Relaxed crystal structures

InThTe (P4/nmm), relaxed in r2SCAN+rVV10:
{"group": "P4/nmm", "origin": 2, "cell": {"a": 4.344, "c": 9.34}, "sites": [["Th", "2c", 0.25, 0.25, 0.2767], ["In", "2a", 0.75, 0.25, 0], ["Te", "2c", 0.25, 0.25, 0.6304]]}
